Relaxed surfaces of CdMg3Te4 (I-42m)

Miller indices refer to the conventional cell with roughly a = 6.4 Å, c = 12.8 Å. A slab's termination, or an adsorbate's site, needn't be the most stable one. Unless it was free, the lattice is the bulk crystal's, which may come from another functional.

A (110) slab (3 Cd, 9 Mg and 12 Te atoms), relaxed in r2SCAN+rVV10 with the first 8 atoms held:
24
Lattice="7.814 0 0 -2.6064 7.3665 0 0 0 25.6896" pbc="T T F"
Mg 0 0 11.701
Te -0.037 2.748 11.701
Cd 2.604 3.683 11.701
Te 2.605 6.485 11.701
Te -1.286 6.433 13.923
Mg 3.907 0 13.956
Te 3.924 2.75 13.989
Mg -1.303 3.683 13.956
Te -0.12 2.881 6.886
Te 2.451 6.519 6.886
Mg 2.283 3.91 7.601
Cd 7.453 0.255 7.653
Mg -1.232 3.638 9.302
Mg 1.367 7.314 9.302
Te 3.954 2.729 9.403
Te -1.259 6.414 9.471
Te 0.024 2.773 16.224
Te 2.602 6.419 16.224
Mg 2.665 3.64 16.354
Cd -2.515 7.302 16.357
Mg 3.566 0.237 18.065
Mg 6.173 3.925 18.065
Te 3.787 2.847 18.752
Te -1.414 6.523 18.816

A (102) slab (5 Cd, 15 Mg and 20 Te atoms), relaxed in r2SCAN+rVV10:
40
Lattice="6.3791 0 0 0 18.045 0 0 0 23.4656" pbc="T T F"
Te 1.501 4.54 6.907
Te 1.554 9.024 6.86
Te 1.527 13.538 6.943
Te 1.519 18.027 6.912
Mg 2.865 6.773 7.612
Mg 2.86 11.279 7.604
Mg 2.866 15.787 7.631
Cd 2.837 2.268 7.685
Mg 0.169 0 9.323
Mg 0.155 4.529 9.321
Cd 0.222 9.028 9.328
Mg 0.159 13.526 9.342
Te 4.89 6.764 9.445
Te 4.887 11.29 9.436
Te 4.926 15.792 9.425
Te 4.939 2.259 9.488
Te 1.641 0.037 11.727
Mg 3.322 2.261 11.74
Te 1.691 4.519 11.69
Mg 3.326 6.77 11.733
Mg 3.322 11.279 11.725
Te 1.641 13.502 11.739
Cd 3.304 15.792 11.733
Te 1.691 9.021 11.775
Te 4.887 2.249 14.029
Te 4.89 6.776 14.021
Te 4.939 11.28 13.978
Te 4.926 15.792 14.041
Mg 0.159 0.013 14.123
Cd 0.222 4.512 14.138
Mg 0.155 9.011 14.145
Mg 0.169 13.539 14.142
Cd 2.837 11.272 15.781
Mg 2.866 15.797 15.834
Mg 2.86 2.261 15.861
Mg 2.865 6.766 15.854
Te 1.527 0.002 16.523
Te 1.554 4.515 16.606
Te 1.501 8.999 16.558
Te 1.519 13.557 16.553

A (103) slab (6 Cd, 18 Mg and 24 Te atoms), relaxed in r2SCAN+rVV10 with the first 18 atoms held:
48
Lattice="11.935 0 0 3.4095 12.2941 0 0 0 24.9972" pbc="T T F"
Mg 10.232 0.472 10.729
Mg 11.937 6.619 10.729
Te 0.841 1.398 11.202
Te 2.546 7.545 11.202
Mg 4.264 5.437 11.614
Mg 5.969 11.584 11.614
Te 5.093 0.267 12.051
Te 6.798 6.414 12.051
Cd 8.527 4.255 12.499
Cd 10.232 10.402 12.499
Te 11.121 5.215 12.946
Te 12.826 11.362 12.946
Mg 0.855 3.073 13.383
Mg 2.56 9.22 13.383
Te 3.414 3.994 13.795
Te 5.118 10.141 13.795
Mg 5.118 1.891 14.268
Mg 6.822 8.038 14.268
Te 7.842 6.83 7.285
Te 9.41 12.108 7.386
Mg 8.367 9.596 7.729
Te 12.009 5.25 8.329
Te 13.864 11.454 8.27
Mg 9.335 4.823 8.49
Mg 11.325 10.732 8.666
Te 4.412 3.961 9.244
Te 6.035 10.113 9.27
Cd 1.751 3.377 9.437
Cd 3.353 9.436 9.379
Mg 5.813 1.603 9.631
Mg 7.364 7.735 9.802
Te 8.475 2.667 10.118
Te 10.142 8.747 10.219
Te 9.487 8.889 14.761
Te 7.731 2.9 14.881
Mg 11.399 6.584 15.216
Mg 9.437 0.604 15.355
Cd 1.832 0.058 15.513
Cd 3.83 5.98 15.656
Te 13.767 7.941 15.73
Te 11.823 1.937 15.755
Mg 9.42 11.211 16.307
Mg 8.194 5.165 16.513
Te 4.197 0.833 16.66
Te 6.128 6.93 16.734
Mg 11.471 8.766 17.215
Te 11.782 11.454 17.583
Te 10.487 6.129 17.732

A (001) slab (2 Cd, 6 Mg and 8 Te atoms), relaxed in r2SCAN+rVV10:
16
Lattice="6.3791 0 0 0 6.3791 0 0 0 27.1413" pbc="T T F"
Te 4.59 1.492 8.625
Te 1.789 4.887 8.625
Mg 0 3.19 9.616
Cd 0 0 10.148
Mg 3.19 3.19 10.266
Te 1.491 1.716 11.969
Te 4.888 4.663 11.969
Mg 3.19 0 13.341
Mg 0 3.19 13.8
Te 4.68 1.473 15.173
Te 1.699 4.906 15.173
Mg 0 0 16.875
Cd 3.19 3.19 16.993
Mg 3.19 0 17.526
Te 1.401 1.698 18.516
Te 4.978 4.681 18.516

A (110) slab (5 Cd, 15 Mg and 20 Te atoms), relaxed in r2SCAN+rVV10 with the first 16 atoms held:
40
Lattice="7.814 0 0 -2.6064 7.3665 0 0 0 34.7109" pbc="T T F"
Te -1.286 6.433 13.923
Mg 3.907 0 13.956
Te 3.924 2.75 13.989
Mg -1.303 3.683 13.956
Cd 0 0 16.211
Te 0.001 2.802 16.211
Mg 2.604 3.683 16.211
Te 2.567 6.431 16.211
Te 3.924 2.75 18.434
Mg 3.907 0 18.467
Mg -1.303 3.683 18.467
Te -1.286 6.433 18.5
Mg 0 0 20.722
Te -0.037 2.748 20.722
Cd 2.604 3.683 20.722
Te 2.605 6.485 20.722
Te -0.152 2.902 6.81
Te 2.421 6.542 6.81
Mg 2.251 3.933 7.538
Cd 7.409 0.287 7.613
Mg -1.275 3.668 9.214
Mg 1.324 7.345 9.214
Te 3.916 2.756 9.355
Te -1.295 6.44 9.419
Te -0.076 2.781 11.609
Te 2.56 6.51 11.609
Mg 7.806 0.006 11.68
Cd 2.598 3.687 11.684
Mg 3.9 0.01 23.001
Mg 6.499 3.687 23.001
Te -1.332 6.466 23.041
Te 3.871 2.788 23.102
Te -0.017 2.798 25.297
Te 2.564 6.45 25.297
Mg 2.614 3.676 25.465
Cd -2.561 7.334 25.477
Mg 3.537 0.264 27.152
Mg 6.138 3.944 27.152
Te 3.747 2.875 27.851
Te -1.438 6.541 27.917

A (102) slab (8 Cd, 24 Mg and 32 Te atoms), relaxed in r2SCAN+rVV10 with the first 18 atoms held:
64
Lattice="6.3791 0 0 0 18.045 0 0 0 30.2325" pbc="T T F"
Te 1.618 9.024 11.764
Mg 0 0.003 13.988
Te 4.761 2.227 13.99
Cd 0 4.515 13.988
Te 4.761 6.802 13.987
Mg 0 9.026 13.988
Te 4.808 11.283 13.957
Mg 0 13.537 13.988
Te 4.808 15.791 14.02
Te 1.618 0.005 16.212
Mg 3.19 2.26 16.244
Mg 3.19 6.771 16.244
Te 1.572 8.995 16.245
Cd 3.19 11.282 16.244
Te 1.572 13.569 16.243
Mg 3.19 15.793 16.244
Te 1.618 4.514 16.276
Te 4.808 6.773 18.468
Te 1.434 9.027 6.85
Te 1.399 18.028 6.848
Te 1.399 4.547 6.852
Te 1.426 13.528 6.876
Cd 2.709 2.264 7.65
Mg 2.757 6.778 7.588
Mg 2.756 11.276 7.583
Mg 2.739 15.788 7.588
Mg 0.032 -0.001 9.247
Mg 0.026 4.528 9.249
Cd 0.124 9.03 9.329
Mg 0.029 13.529 9.255
Te 4.777 6.77 9.43
Te 4.774 11.287 9.43
Te 4.795 15.791 9.39
Te 4.808 2.26 9.459
Te 1.519 0.031 11.64
Te 1.561 4.512 11.613
Te 1.52 13.516 11.644
Mg 3.179 2.257 11.714
Mg 3.198 6.745 11.713
Mg 3.193 11.306 11.714
Cd 3.182 15.798 11.718
Cd 6.371 -0.001 18.514
Mg 0.004 4.491 18.519
Mg 0.008 9.051 18.519
Mg 6.368 13.54 18.519
Te 4.709 2.28 18.589
Te 4.751 11.285 18.62
Te 4.709 15.765 18.593
Te 1.606 0.006 20.843
Te 1.585 4.51 20.803
Te 1.588 9.027 20.802
Te 1.618 13.536 20.774
Cd 3.314 6.767 20.903
Mg 3.219 2.268 20.978
Mg 3.215 11.269 20.984
Mg 3.222 15.797 20.986
Mg 5.929 0.009 22.645
Mg 5.945 4.52 22.65
Mg 5.946 9.018 22.644
Cd 5.899 13.533 22.583
Te 4.615 2.269 23.357
Te 4.623 6.77 23.383
Te 4.588 11.25 23.38
Te 4.589 15.814 23.385
